Relaxed structures from a DFT study of the gas-phase abstraction Ru(dmbd)(CO)3 + Cl → Ru(CH3C(CH2)C(CH2)CH2)(CO)3 + HCl; dmbd: 2,3-dimethylbutadiene

They can include metastable forms and fragments. Learned potentials proposed many of the starting structures.

The reactants' complex (9 C, 1 Cl, 10 H, 3 O and 1 Ru atoms, doublet), relaxed in ωB97X-D3(BJ):
24
pbc="F F F"
Ru 0.793 0.831 1.092
C 1.342 -0.533 -0.655
H 1.648 0.211 -1.392
H 2.089 -1.279 -0.37
C -0.002 -0.811 -0.426
C -0.396 -2.139 0.188
H -1.231 -2.056 0.896
H 0.453 -2.618 0.696
H -0.728 -2.805 -0.626
C -1.102 -0.04 -1.089
C -2.304 0.079 -0.498
H -2.505 -0.321 0.499
H -3.12 0.615 -0.993
C -0.833 0.523 -2.461
H -0.077 1.32 -2.41
H -1.751 0.949 -2.891
H -0.458 -0.266 -3.134
C 2.677 1.02 1.478
O 3.783 1.144 1.713
C 0.102 2.211 2.266
O -0.232 3.062 2.942
C 0.519 -0.485 2.407
O 0.365 -1.25 3.244
Cl 0.967 2.636 -0.475
